Relaxed point defects in AlIn9Sb2As8 (P-4)

Each is one defect in a periodic cell, named by the atoms that it adds and removes. Nearby atoms may have rearranged, and its site needn't be the most stable one. Unless it was free, the lattice is the bulk crystal's, which may come from another functional.

One In vacancy (Al3As24In26Sb6, charge -3), loosely relaxed in r2SCAN+rVV10:
59
Lattice="9.6772 0 0 0 9.6772 0 0 0 18.3698" pbc="T T T"
Al 0 9.67 0.036
In 3.796 7.711 0.146
In 5.855 2.009 0.171
As 7.895 0.925 1.478
As 1.788 8.783 1.5
As 3.862 2.932 1.62
As 5.772 6.741 1.592
Sb 9.668 4.84 1.66
In 6.902 8.678 3.021
In 2.669 1.047 3.125
In 4.716 4.904 3.242
In 8.728 2.715 3.3
In 1.112 6.886 3.282
Sb 4.839 0.024 4.592
As 6.741 3.876 4.618
As 8.759 7.845 4.7
As 0.976 1.995 4.901
As 2.745 5.545 4.857
Al 0.008 0.043 6.055
In 3.778 7.602 6.13
In 7.831 5.773 6.151
In 5.764 2.068 6.321
Sb 0.455 4.643 7.345
As 3.593 3.12 7.415
As 1.797 8.767 7.544
As 7.872 0.942 7.553
As 5.831 6.726 7.635
In 2.793 1.121 8.932
In 6.905 8.68 9.039
In 8.778 2.917 9.111
In 4.799 4.745 9.078
In 0.934 6.782 9.107
Sb 4.808 0.027 10.598
As 6.786 3.88 10.632
As 0.916 1.795 10.741
As 2.915 5.81 10.658
As 8.784 7.867 10.747
In 1.993 3.803 12.092
In 7.668 5.882 12.099
Al 0.013 0.001 12.191
In 5.897 1.993 12.256
In 3.79 7.697 12.266
As 7.889 0.91 13.67
As 3.891 2.928 13.744
As 1.794 8.761 13.682
Sb 9.671 4.838 13.79
As 5.79 6.767 13.755
In 2.782 1.01 15.205
In 6.901 8.68 15.214
In 4.829 4.845 15.31
In 8.677 2.773 15.408
In 0.99 6.898 15.41
Sb 4.843 0.016 16.82
As 0.926 1.796 16.939
As 6.746 3.872 16.859
As 2.916 5.807 16.868
As 8.746 7.872 16.948
In 1.98 3.808 18.363
In 7.682 5.858 18.36

One In vacancy (Al3As24In26Sb6, charge -2, atomic moments summing to 0.5 μB), loosely relaxed in r2SCAN+rVV10:
59
Lattice="9.6772 0 0 0 9.6772 0 0 0 18.3698" pbc="T T T"
In 7.651 5.861 0.008
Al 9.668 9.666 0.032
In 3.781 7.713 0.146
In 5.846 2.017 0.163
As 7.876 0.921 1.469
As 1.776 8.78 1.508
As 3.837 2.924 1.615
As 5.723 6.722 1.625
Sb 9.651 4.834 1.658
In 6.882 8.678 3.002
In 2.65 1.049 3.124
In 8.719 2.699 3.281
In 4.671 4.856 3.267
In 1.083 6.885 3.276
Sb 4.817 0.018 4.581
As 6.722 3.855 4.612
As 8.749 7.874 4.679
As 0.956 2.013 4.909
As 2.694 5.575 4.912
Al 0.002 0.051 6.053
In 7.818 5.792 6.066
In 3.797 7.612 6.161
In 5.723 2.066 6.307
Sb 0.452 4.663 7.328
As 3.548 3.154 7.435
As 7.843 0.942 7.532
As 1.812 8.792 7.541
As 5.873 6.722 7.642
In 2.815 1.124 8.95
In 8.821 2.831 9.113
In 4.822 4.748 9.083
In 1.023 6.805 9.114
In 6.928 8.677 9.057
Sb 4.827 0.027 10.602
As 6.836 3.886 10.595
As 2.955 5.807 10.675
As 8.816 7.842 10.729
As 0.952 1.79 10.759
In 2.007 3.812 12.111
In 7.68 5.879 12.102
In 5.93 2.002 12.241
Al 0.027 9.663 12.189
In 3.799 7.71 12.281
As 7.903 0.904 13.66
As 3.916 2.929 13.734
As 1.799 8.762 13.691
Sb 9.674 4.837 13.796
As 5.799 6.768 13.752
In 2.792 1.017 15.202
In 6.904 8.684 15.211
In 4.832 4.851 15.309
In 8.682 2.769 15.409
In 0.982 6.901 15.418
Sb 4.844 0.013 16.824
As 0.928 1.791 16.939
As 6.744 3.876 16.858
As 2.911 5.808 16.866
As 8.732 7.866 16.956
In 1.965 3.815 18.353

One interstitial As atom (Al3As25In27Sb6, charge +1), relaxed in r2SCAN+rVV10:
61
Lattice="9.6772 0 0 0 9.6772 0 0 0 18.3698" pbc="T T T"
In 5.866 2.116 0.12
As 1.894 9.021 0.988
As 7.945 1.098 1.426
As 3.8 2.966 1.519
Sb 0.012 4.981 1.451
As 5.769 6.884 1.489
As 2.012 6.734 1.797
In 2.741 0.968 2.922
In 6.962 8.79 2.869
In 4.674 4.975 3
In 8.724 2.921 3.245
In 1.008 6.731 4.129
As 6.645 3.913 4.513
Sb 4.821 9.62 4.493
As 0.911 1.746 4.678
As 8.551 7.928 4.832
As 3.094 5.537 5.051
In 5.838 1.973 6.14
In 7.545 5.797 6.098
Al 9.632 0.027 6.184
In 2 3.525 6.298
In 3.873 7.719 6.33
As 7.845 0.979 7.562
As 1.787 8.779 7.561
Sb 9.641 4.831 7.685
As 3.968 2.783 7.795
As 5.813 6.772 7.781
In 6.94 8.736 9.109
In 2.787 0.912 9.186
In 4.806 4.826 9.228
In 0.985 6.91 9.25
In 8.639 2.805 9.3
As 6.742 3.906 10.731
As 2.887 5.819 10.698
Sb 4.868 9.633 10.723
As 0.913 1.828 10.773
As 8.787 7.922 10.782
In 1.961 3.835 12.132
In 7.683 5.927 12.115
Al 0.03 0.042 12.21
In 5.859 2.01 12.311
In 3.803 7.657 12.344
As 7.917 0.988 13.61
As 3.867 2.966 13.713
As 1.809 8.788 13.653
Sb 9.664 4.912 13.776
As 5.812 6.766 13.759
In 2.775 1.045 15.125
In 6.952 8.732 15.065
In 8.633 2.864 15.328
In 4.839 4.847 15.255
In 1.009 6.954 15.366
Sb 4.981 0.228 16.624
As 0.901 1.877 16.774
As 6.755 3.951 16.828
As 2.944 5.848 16.761
As 8.736 7.956 16.834
In 4.001 7.838 18.127
Al 9.577 0.149 18.181
In 1.98 3.816 18.172
In 7.619 6.012 18.205

One interstitial As atom (Al3As25In27Sb6, charge +3), relaxed in r2SCAN+rVV10:
61
Lattice="9.6772 0 0 0 9.6772 0 0 0 18.3698" pbc="T T T"
In 5.988 2.024 0.087
In 3.838 7.555 0.087
As 1.775 8.76 1.434
As 7.893 0.911 1.496
As 3.832 2.878 1.53
Sb 9.624 4.877 1.626
As 5.818 6.736 1.558
In 6.904 8.673 2.992
In 2.743 0.977 3.197
In 8.691 2.755 3.207
In 4.905 4.893 3.171
In 0.98 6.828 3.319
As 6.773 3.838 4.623
As 2.951 5.776 4.649
Sb 4.881 9.65 4.611
As 8.745 7.91 4.705
As 0.875 1.823 4.775
In 1.991 3.809 6.124
In 7.684 5.873 6.05
Al 9.662 9.675 6.185
In 5.873 1.989 6.273
In 3.817 7.683 6.281
As 7.873 0.912 7.594
As 1.79 8.747 7.577
As 3.883 2.913 7.686
Sb 9.655 4.848 7.717
As 5.819 6.741 7.668
In 2.761 0.989 9.082
In 6.913 8.666 9.087
In 4.847 4.836 9.189
In 8.673 2.766 9.286
In 0.992 6.911 9.292
Sb 4.837 9.664 10.644
As 6.758 3.873 10.708
As 2.928 5.806 10.689
As 0.922 1.799 10.78
As 8.754 7.885 10.795
In 2.009 3.803 12.093
In 7.675 5.877 12.112
Al 0.004 0.009 12.194
In 5.862 1.981 12.274
In 3.79 7.692 12.285
As 7.886 0.925 13.646
As 1.771 8.733 13.64
As 3.895 2.945 13.725
As 5.772 6.736 13.734
Sb 0.034 4.877 13.755
In 2.771 1.003 15.04
In 7.049 8.579 15.048
In 8.6 2.852 15.26
In 4.862 4.82 15.262
In 0.979 6.928 15.371
Sb 4.893 9.64 16.739
As 6.774 3.903 16.822
As 2.928 5.817 16.757
As 0.917 1.821 16.907
As 8.744 7.872 16.917
In 1.919 3.987 18.293
In 7.674 5.886 18.279
As 2.908 0.975 18.363
Al 9.584 9.675 18.354

One interstitial As atom (Al3As25In27Sb6, charge -1), loosely relaxed in r2SCAN+rVV10:
61
Lattice="9.6772 0 0 0 9.6772 0 0 0 18.3698" pbc="T T T"
In 5.806 1.999 0.097
In 3.862 7.411 0.072
As 2.288 0.329 0.85
As 1.423 7.657 1.02
As 7.851 0.907 1.423
As 5.922 6.76 1.542
As 3.903 3.071 1.584
Sb 0.024 4.735 1.641
In 6.94 8.696 2.966
In 4.914 4.928 3.084
In 2.778 1.201 3.169
In 8.651 2.689 3.159
In 1.048 6.753 3.386
As 6.767 3.845 4.616
Sb 4.849 9.653 4.575
As 3.023 5.74 4.743
As 8.754 7.878 4.728
As 0.849 1.818 4.811
In 7.681 5.849 6.044
In 1.995 3.784 6.147
In 5.866 1.976 6.229
Al 9.661 9.652 6.191
In 3.827 7.702 6.29
As 7.872 0.926 7.595
As 1.792 8.748 7.611
As 3.89 2.881 7.715
Sb 9.669 4.864 7.741
As 5.824 6.735 7.688
In 2.755 0.983 9.136
In 6.905 8.679 9.085
In 4.829 4.832 9.207
In 8.676 2.779 9.301
In 1.003 6.907 9.337
As 6.747 3.874 10.717
As 2.925 5.79 10.745
Sb 4.818 9.611 10.662
As 0.908 1.803 10.825
As 8.752 7.922 10.795
In 7.647 5.924 12.113
In 1.983 3.8 12.196
Al 9.667 0.011 12.265
In 5.859 1.942 12.27
In 3.785 7.67 12.384
As 7.846 0.919 13.646
As 3.889 2.841 13.732
Sb 9.655 4.951 13.749
As 1.783 8.772 13.7
As 5.805 6.763 13.776
In 8.585 2.889 15.242
In 4.873 4.762 15.207
In 6.871 8.718 15.23
In 2.742 1.004 15.254
In 0.993 6.935 15.445
As 0.772 1.922 16.739
As 2.951 5.667 16.684
As 6.739 3.883 16.833
As 8.755 7.962 16.924
Sb 4.78 9.608 16.855
In 1.972 3.764 18.237
In 7.8 5.86 18.271
Al 0.039 0.163 18.353

One interstitial As atom (Al3As25In27Sb6, charge -3), loosely relaxed in r2SCAN+rVV10:
61
Lattice="9.6772 0 0 0 9.6772 0 0 0 18.3698" pbc="T T T"
In 3.921 7.622 0.095
In 6.064 1.962 0.353
As 8.477 0.923 0.974
As 1.952 8.717 1.414
As 3.801 3.025 1.508
As 5.896 6.84 1.609
Sb 9.581 4.839 1.655
In 7.166 8.981 2.668
In 2.953 0.962 3.036
As 6.131 1.689 3.108
In 8.56 2.676 3.17
In 4.888 4.883 3.173
In 1.017 6.928 3.154
As 0.906 1.757 4.64
As 8.76 8.039 4.603
As 2.849 5.769 4.666
Sb 4.715 9.173 4.719
As 6.794 4.154 4.832
In 5.744 1.871 5.928
In 1.814 3.791 6.015
In 7.416 6.303 6.048
Al 9.605 0.075 6.126
In 3.406 7.624 6.484
As 7.757 0.96 7.512
As 3.806 2.887 7.544
Sb 9.482 4.968 7.604
As 5.602 6.896 7.841
As 1.494 8.776 7.785
In 2.727 1.035 9.059
In 4.807 4.756 9.11
In 8.635 2.824 9.17
In 6.872 8.776 9.155
In 0.856 6.797 9.396
Sb 4.782 0.067 10.709
As 6.74 3.884 10.688
As 2.909 5.76 10.689
As 0.85 1.813 10.756
As 8.671 7.89 10.903
In 1.976 3.764 12.126
In 7.605 5.858 12.215
Al 0.011 0.019 12.255
In 5.92 2.015 12.331
In 3.819 7.653 12.292
As 7.902 0.92 13.707
As 3.936 2.985 13.724
As 1.852 8.784 13.652
Sb 9.662 4.769 13.777
As 5.761 6.769 13.849
In 2.971 1.011 15.137
In 1.101 6.826 15.279
In 6.946 8.691 15.264
In 4.847 4.819 15.392
In 8.702 2.739 15.472
As 1.087 1.759 16.765
As 8.866 7.727 16.793
Sb 4.936 0.049 16.892
As 6.762 3.826 16.899
As 2.903 5.758 16.875
Al 0.367 9.458 18.057
In 1.852 3.779 18.344
In 7.676 5.875 18.302

One interstitial As atom (Al3As25In27Sb6, charge +2, atomic moments summing to 0.6 μB), relaxed in r2SCAN+rVV10:
61
Lattice="9.6772 0 0 0 9.6772 0 0 0 18.3698" pbc="T T T"
In 5.855 2.123 0.095
As 1.882 8.951 1.092
As 7.923 1.084 1.409
As 3.795 2.954 1.517
Sb 9.659 4.972 1.514
As 5.768 6.87 1.487
As 2.113 6.624 1.742
In 6.935 8.79 2.855
In 2.795 0.968 2.962
In 4.771 4.912 2.988
In 8.72 2.841 3.253
In 0.896 6.672 4.066
As 6.69 3.901 4.54
Sb 4.852 9.632 4.528
As 0.928 1.727 4.677
As 8.523 7.949 4.824
As 3.086 5.595 4.935
In 7.543 5.812 6.118
Al 9.639 0.024 6.193
In 5.856 1.983 6.176
In 1.974 3.586 6.23
In 3.851 7.732 6.323
As 7.86 0.975 7.577
As 1.781 8.776 7.569
Sb 9.643 4.843 7.687
As 3.95 2.859 7.751
As 5.79 6.778 7.774
In 2.778 0.96 9.138
In 6.937 8.73 9.114
In 8.651 2.807 9.307
In 4.808 4.848 9.252
In 0.987 6.912 9.267
As 6.752 3.911 10.73
As 2.884 5.827 10.714
Sb 4.859 9.675 10.689
As 0.924 1.834 10.771
As 8.779 7.912 10.792
In 1.964 3.836 12.139
In 7.681 5.919 12.136
Al 0.025 0.045 12.203
In 5.865 2.016 12.31
In 3.792 7.698 12.321
As 7.914 0.987 13.612
As 3.876 2.978 13.719
As 5.795 6.788 13.744
As 1.802 8.801 13.656
Sb 9.67 4.897 13.795
In 2.764 1.066 15.117
In 6.951 8.728 15.063
In 8.636 2.843 15.343
In 4.843 4.864 15.255
In 1.004 6.959 15.358
Sb 4.964 0.231 16.613
As 0.901 1.854 16.811
As 6.765 3.964 16.826
As 2.931 5.849 16.769
As 8.74 7.958 16.835
In 4.012 7.843 18.12
Al 9.586 0.113 18.219
In 1.968 3.814 18.179
In 7.628 6.021 18.202

One interstitial As atom (Al3As25In27Sb6, charge -2, atomic moments summing to 0.5 μB), loosely relaxed in r2SCAN+rVV10:
61
Lattice="9.6772 0 0 0 9.6772 0 0 0 18.3698" pbc="T T T"
In 3.889 7.664 0.077
In 5.963 1.952 0.288
As 8.363 1.005 1.026
As 1.897 8.749 1.387
As 3.834 3.011 1.562
As 5.882 6.828 1.558
Sb 9.603 4.811 1.674
In 7.24 8.868 2.629
In 2.897 0.931 3.039
In 1.039 6.925 3.134
As 6.07 1.454 3.236
In 8.532 2.656 3.239
In 4.885 4.926 3.162
As 8.796 8.014 4.6
Sb 4.675 9.068 4.629
As 0.914 1.779 4.654
As 2.89 5.838 4.678
As 6.754 4.07 4.791
In 5.722 1.783 5.991
In 1.854 3.831 6.003
In 7.474 6.221 5.983
Al 9.62 0.071 6.115
In 3.487 7.622 6.601
As 7.773 0.934 7.514
As 3.811 2.884 7.544
Sb 9.509 4.957 7.603
As 5.694 6.833 7.822
As 1.518 8.801 7.778
In 2.722 1.058 9.085
In 4.822 4.74 9.132
In 8.636 2.822 9.167
In 6.887 8.752 9.153
In 0.86 6.815 9.382
Sb 4.794 0.064 10.691
As 6.754 3.881 10.697
As 2.914 5.776 10.674
As 0.848 1.841 10.767
As 8.686 7.898 10.899
In 1.973 3.803 12.136
In 7.614 5.87 12.207
Al 0.01 0.034 12.252
In 5.919 2.01 12.332
In 3.81 7.671 12.288
As 7.905 0.93 13.71
As 3.933 2.997 13.716
As 1.841 8.794 13.651
Sb 9.66 4.809 13.795
As 5.76 6.78 13.828
In 2.935 1.035 15.117
In 6.947 8.689 15.244
In 1.077 6.868 15.313
In 4.852 4.838 15.373
In 8.694 2.765 15.459
Sb 4.908 0.043 16.84
As 1.087 1.823 16.772
As 8.842 7.783 16.833
As 6.751 3.836 16.889
As 2.911 5.787 16.862
Al 0.302 9.574 18.068
In 7.709 5.856 18.297
In 1.917 3.82 18.351

One interstitial Sb atom (Al3As24In27Sb7, charge +1), loosely relaxed in r2SCAN+rVV10:
61
Lattice="9.6772 0 0 0 9.6772 0 0 0 18.3698" pbc="T T T"
In 5.778 2.12 0.126
Sb 1.817 8.991 1.131
As 7.856 1.105 1.413
Sb 9.566 4.867 1.39
As 3.735 2.974 1.544
As 5.754 6.853 1.49
As 1.984 6.439 1.683
In 6.97 8.753 2.846
In 4.687 4.955 3.028
In 2.818 1.044 3.113
In 8.723 2.874 3.244
In 1.125 6.725 4.066
As 6.686 3.934 4.525
Sb 4.927 9.651 4.562
As 0.924 1.833 4.755
As 8.66 7.949 4.759
As 3.189 5.617 5.11
In 7.607 5.863 6.053
Al 9.664 0.049 6.182
In 5.9 2.031 6.184
In 2.008 3.638 6.338
In 3.929 7.789 6.403
As 7.885 0.983 7.58
As 1.801 8.799 7.579
Sb 9.631 4.879 7.716
As 3.977 2.809 7.791
As 5.885 6.788 7.784
In 6.969 8.753 9.13
In 2.793 0.944 9.186
In 4.838 4.843 9.21
In 8.663 2.816 9.304
In 0.998 6.938 9.274
As 6.753 3.907 10.725
As 2.906 5.818 10.682
Sb 4.868 9.636 10.709
As 0.921 1.836 10.783
As 8.798 7.934 10.806
In 1.958 3.849 12.126
In 7.679 5.929 12.111
Al 0.029 0.054 12.22
In 5.849 2.015 12.293
In 3.798 7.659 12.326
As 7.899 0.99 13.596
As 1.805 8.771 13.644
As 3.851 2.951 13.699
As 5.793 6.756 13.742
Sb 9.657 4.916 13.773
In 6.929 8.727 15.033
In 2.782 1.016 15.107
In 4.805 4.839 15.229
In 8.603 2.869 15.309
In 1.009 6.944 15.369
Sb 4.969 0.201 16.622
As 0.864 1.824 16.721
As 6.701 3.92 16.802
As 2.921 5.804 16.763
As 8.694 7.927 16.801
Al 9.427 0.168 18.123
In 1.907 3.748 18.141
In 3.995 7.804 18.126
In 7.552 5.99 18.154

One interstitial Sb atom (Al3As24In27Sb7, charge +3), relaxed in r2SCAN+rVV10:
61
Lattice="9.6772 0 0 0 9.6772 0 0 0 18.3698" pbc="T T T"
As 7.754 0.691 1.207
As 1.887 8.948 1.262
Sb 9.672 4.849 1.448
As 3.907 2.96 1.452
As 5.766 6.743 1.479
In 8.505 2.536 2.786
In 2.778 1.128 2.904
In 1.103 7.123 2.875
In 6.885 8.582 2.942
In 4.845 4.839 2.99
Sb 4.82 0.014 4.466
As 6.834 3.891 4.548
As 2.86 5.771 4.545
As 0.843 1.903 4.609
Sb 0.025 4.714 4.555
As 8.819 7.825 4.622
Al 9.661 0.02 6.096
In 5.961 1.928 6.142
In 3.731 7.743 6.14
In 7.473 6.02 6.244
In 2.295 3.708 6.305
As 7.888 0.87 7.534
As 1.787 8.82 7.504
Sb 0.011 4.834 7.698
As 4.122 2.797 7.805
As 5.602 6.857 7.759
In 2.783 0.931 9.143
In 6.882 8.73 9.136
In 8.661 2.713 9.258
In 4.849 4.85 9.296
In 1.024 6.984 9.25
As 6.805 3.872 10.704
As 2.879 5.808 10.697
Sb 4.84 9.675 10.729
As 0.925 1.804 10.76
As 8.755 7.879 10.751
In 1.977 3.803 12.135
In 7.716 5.876 12.13
Al 9.673 0.001 12.186
In 5.88 2.015 12.342
In 3.799 7.66 12.339
As 7.898 0.916 13.633
As 1.776 8.759 13.622
As 3.873 2.947 13.738
As 5.813 6.725 13.727
Sb 0.004 4.835 13.781
In 2.744 1.007 15.105
In 6.924 8.661 15.106
In 8.671 2.774 15.332
In 4.839 4.844 15.27
In 1.008 6.903 15.322
Sb 4.83 9.665 16.634
As 0.917 1.812 16.838
As 6.761 3.864 16.782
As 2.917 5.829 16.78
As 8.76 7.848 16.834
In 2.04 3.793 18.166
In 7.609 5.901 18.18
Al 0.004 9.666 18.199
In 5.792 1.971 18.297
In 3.859 7.71 18.334

One interstitial Sb atom (Al3As24In27Sb7, charge -1), loosely relaxed in r2SCAN+rVV10:
61
Lattice="9.6772 0 0 0 9.6772 0 0 0 18.3698" pbc="T T T"
In 5.836 1.963 0.064
In 3.832 7.533 0.071
Sb 2.485 0.336 0.949
As 1.215 7.561 0.917
As 7.874 0.867 1.415
As 5.874 6.779 1.528
As 3.946 3.054 1.596
Sb 9.631 4.696 1.622
In 6.924 8.69 2.959
In 4.927 4.935 3.091
In 8.645 2.647 3.166
In 0.969 6.755 3.336
In 2.865 1.272 3.407
As 6.787 3.865 4.623
Sb 4.951 0.01 4.683
As 2.996 5.798 4.68
As 8.747 7.909 4.736
As 0.829 1.89 4.886
In 7.69 5.873 6.052
In 1.998 3.883 6.166
Al 9.671 9.672 6.208
In 5.931 2.035 6.299
In 3.822 7.709 6.282
As 7.904 0.93 7.642
As 1.799 8.757 7.611
As 3.892 2.922 7.702
As 5.815 6.743 7.684
Sb 9.656 4.892 7.768
In 2.774 1.006 9.106
In 6.894 8.68 9.099
In 4.83 4.852 9.213
In 8.707 2.782 9.327
In 0.992 6.935 9.343
As 6.747 3.868 10.702
As 2.91 5.794 10.732
Sb 4.808 9.625 10.664
As 0.944 1.798 10.818
As 8.741 7.916 10.81
In 7.657 5.889 12.112
Al 0.009 0.011 12.245
In 1.989 3.803 12.189
In 5.841 1.963 12.271
In 3.761 7.672 12.364
As 7.87 0.955 13.585
As 3.873 2.853 13.743
As 5.771 6.713 13.724
As 1.774 8.76 13.704
Sb 9.657 4.912 13.758
In 6.882 8.697 15.05
In 4.832 4.771 15.241
In 2.74 0.996 15.252
In 8.619 2.841 15.272
In 0.988 6.904 15.436
Sb 4.871 9.597 16.726
As 0.772 1.832 16.799
As 6.732 3.86 16.807
As 2.934 5.687 16.758
As 8.667 7.911 16.811
In 7.738 5.854 18.233
In 1.958 3.73 18.275
Al 0 9.642 18.349

One interstitial Sb atom (Al3As24In27Sb7, charge -3), loosely relaxed in r2SCAN+rVV10:
61
Lattice="9.6772 0 0 0 9.6772 0 0 0 18.3698" pbc="T T T"
As 1.662 7.922 0.84
In 4.183 8.554 0.928
As 8.05 0.825 1.268
As 3.978 3.02 1.263
Sb 0.004 4.688 1.603
As 6.016 6.735 1.553
In 1.774 1.338 1.99
Sb 5.145 0.746 2.873
In 4.859 4.828 2.91
In 7.173 8.573 3.024
In 1.026 6.843 3.137
In 8.481 2.648 3.166
As 2.948 5.678 4.55
As 6.584 3.756 4.617
As 0.792 1.709 4.66
As 8.871 7.757 4.811
Sb 3.626 0.33 5.136
In 1.962 3.688 5.978
In 7.665 5.706 6
In 3.873 7.501 6.205
Al 0.014 9.634 6.203
In 5.717 1.815 6.269
As 7.837 0.851 7.567
As 1.799 8.653 7.637
As 3.828 2.979 7.747
Sb 0.015 4.777 7.678
As 5.861 6.664 7.688
In 2.741 0.973 9.069
In 6.89 8.629 9.104
In 8.665 2.722 9.241
In 4.818 4.848 9.263
In 0.95 6.845 9.313
As 6.784 3.853 10.714
Sb 4.822 9.664 10.653
As 0.899 1.765 10.791
As 2.905 5.816 10.757
As 8.736 7.848 10.822
In 2.02 3.76 12.14
In 7.713 5.836 12.188
Al 0.004 9.645 12.235
In 5.908 1.957 12.307
In 3.8 7.711 12.356
As 7.875 0.848 13.659
As 3.921 2.886 13.733
As 5.788 6.699 13.731
As 1.787 8.765 13.681
Sb 0.085 4.849 13.8
In 2.817 0.994 15.197
In 6.889 8.591 15.192
In 8.752 2.726 15.304
In 4.723 4.852 15.324
In 1.126 6.88 15.447
As 6.877 3.984 16.633
Sb 4.894 0.019 16.787
As 8.811 7.918 16.823
As 1.022 1.914 16.865
As 3.144 6.18 16.934
In 2.095 4.094 18.11
In 6.088 2.108 18.246
In 7.837 5.872 18.228
Al 0.214 0.007 18.263

One interstitial Sb atom (Al3As24In27Sb7, charge +2, atomic moments summing to 0.5 μB), loosely relaxed in r2SCAN+rVV10:
61
Lattice="9.6772 0 0 0 9.6772 0 0 0 18.3698" pbc="T T T"
As 7.787 0.77 1.191
As 1.867 8.875 1.243
As 3.9 2.931 1.489
Sb 9.676 4.839 1.471
As 5.778 6.746 1.495
In 2.796 1.014 2.89
In 8.62 2.507 2.887
In 1.001 7.142 2.945
In 6.845 8.687 2.887
In 4.836 4.841 3.019
Sb 4.83 0.018 4.497
As 6.845 3.877 4.546
As 2.839 5.797 4.541
As 0.943 1.779 4.608
Sb 9.639 4.792 4.588
As 8.721 7.99 4.606
Al 0.009 0.032 6.083
In 3.725 7.729 6.146
In 5.985 1.941 6.163
In 2.245 3.651 6.193
In 7.489 6.105 6.167
As 1.779 8.794 7.523
As 7.921 0.886 7.551
Sb 0.007 4.834 7.672
As 5.62 6.848 7.746
As 4.084 2.816 7.758
In 2.784 0.939 9.117
In 6.896 8.727 9.118
In 1.015 6.955 9.248
In 8.669 2.736 9.265
In 4.848 4.836 9.262
Sb 4.842 0 10.705
As 6.798 3.881 10.704
As 2.89 5.797 10.69
As 0.934 1.803 10.761
As 8.758 7.878 10.757
In 1.992 3.797 12.133
In 7.706 5.883 12.135
Al 0.003 0 12.189
In 5.887 2.009 12.328
In 3.798 7.664 12.317
As 7.9 0.916 13.637
As 1.782 8.75 13.627
As 3.883 2.931 13.735
As 5.803 6.739 13.727
Sb 0.005 4.829 13.77
In 2.754 0.997 15.116
In 6.914 8.67 15.122
In 8.672 2.777 15.341
In 4.835 4.844 15.257
In 1.003 6.891 15.33
Sb 4.825 9.66 16.673
As 0.924 1.81 16.838
As 6.755 3.88 16.773
As 2.913 5.797 16.775
As 8.753 7.84 16.834
In 2.039 3.78 18.206
In 7.628 5.887 18.21
Al 0.006 9.659 18.193
In 5.793 2 18.31
In 3.856 7.665 18.34

One interstitial Sb atom (Al3As24In27Sb7, charge -2, atomic moments summing to 0.5 μB), loosely relaxed in r2SCAN+rVV10:
61
Lattice="9.6772 0 0 0 9.6772 0 0 0 18.3698" pbc="T T T"
In 4.292 8.482 0.854
As 8.073 0.794 1.243
As 3.926 2.933 1.261
As 1.717 8.552 1.329
Sb 9.675 4.697 1.518
As 6.015 6.635 1.575
In 1.928 1.358 2.364
Sb 5.276 0.67 2.883
In 4.811 4.733 2.923
In 7.245 8.486 2.994
In 8.44 2.68 3.084
In 1 6.752 3.115
As 2.943 5.675 4.529
As 6.59 3.761 4.601
As 0.652 1.806 4.715
As 8.91 7.72 4.809
Sb 3.638 0.322 5.075
In 1.964 3.722 6.003
In 7.662 5.701 6.009
In 5.723 1.815 6.228
In 3.846 7.51 6.187
Al 0.017 9.61 6.195
As 7.823 0.831 7.545
As 1.796 8.649 7.632
As 3.838 2.971 7.725
Sb 0.002 4.776 7.696
As 5.841 6.679 7.657
In 2.74 0.974 9.058
In 6.87 8.631 9.097
In 8.643 2.704 9.234
In 4.807 4.853 9.24
In 0.93 6.855 9.322
Sb 4.818 0.01 10.655
As 6.774 3.861 10.701
As 2.899 5.815 10.741
As 0.893 1.763 10.775
As 8.713 7.853 10.823
In 2.01 3.76 12.122
In 7.705 5.833 12.184
Al 0.001 9.649 12.222
In 5.894 1.985 12.316
In 3.801 7.714 12.33
As 7.879 0.869 13.646
As 3.905 2.918 13.749
As 5.782 6.711 13.73
As 1.789 8.761 13.664
Sb 0.082 4.845 13.794
In 2.813 0.989 15.166
In 6.91 8.607 15.162
In 8.746 2.732 15.301
In 4.735 4.878 15.332
In 1.164 6.864 15.423
As 6.854 3.959 16.638
Sb 4.899 0.009 16.749
As 1.021 1.892 16.841
As 8.825 7.865 16.788
As 3.145 6.163 16.966
In 2.096 4.045 18.093
In 7.799 5.861 18.19
Al 0.153 9.659 18.154
In 6.081 2.068 18.256

One interstitial In atom (Al3As24In28Sb6, charge +3), relaxed in r2SCAN+rVV10:
61
Lattice="9.6772 0 0 0 9.6772 0 0 0 18.3698" pbc="T T T"
In 2.941 0.98 0.006
In 5.981 2.014 0.104
In 3.82 7.539 0.083
As 1.743 8.731 1.447
As 7.899 0.92 1.487
As 5.821 6.752 1.547
As 3.869 2.956 1.575
Sb 9.619 4.885 1.621
In 6.917 8.674 2.984
In 2.762 0.999 3.193
In 8.678 2.779 3.203
In 4.912 4.931 3.191
In 0.984 6.828 3.329
As 6.766 3.839 4.64
Sb 4.886 9.642 4.596
As 2.948 5.787 4.665
As 8.74 7.897 4.712
As 0.868 1.823 4.754
In 1.988 3.799 6.115
In 7.685 5.864 6.066
Al 9.665 9.671 6.174
In 5.86 1.974 6.274
In 3.814 7.694 6.287
As 7.881 0.917 7.588
As 1.787 8.755 7.579
As 3.878 2.915 7.685
Sb 9.666 4.845 7.722
As 5.815 6.748 7.671
In 2.765 0.99 9.086
In 6.918 8.67 9.085
In 4.845 4.84 9.188
In 8.672 2.768 9.287
In 0.997 6.909 9.293
Sb 4.84 9.662 10.64
As 6.752 3.869 10.706
As 2.929 5.802 10.698
As 0.926 1.802 10.781
As 8.758 7.889 10.796
In 2.002 3.803 12.104
In 7.677 5.873 12.102
Al 0.017 0.011 12.193
In 5.852 1.976 12.276
In 3.805 7.689 12.286
As 7.894 0.935 13.632
As 1.785 8.736 13.64
As 3.894 2.948 13.734
As 5.785 6.737 13.741
Sb 0.023 4.877 13.757
In 2.781 0.997 15.047
In 7.082 8.582 15.025
In 8.585 2.862 15.26
In 4.851 4.828 15.27
In 0.978 6.929 15.361
Sb 4.92 9.599 16.717
As 6.749 3.879 16.825
As 2.909 5.802 16.75
As 0.876 1.808 16.873
As 8.738 7.855 16.913
In 1.906 3.971 18.294
In 7.662 5.867 18.27
Al 9.574 9.662 18.34
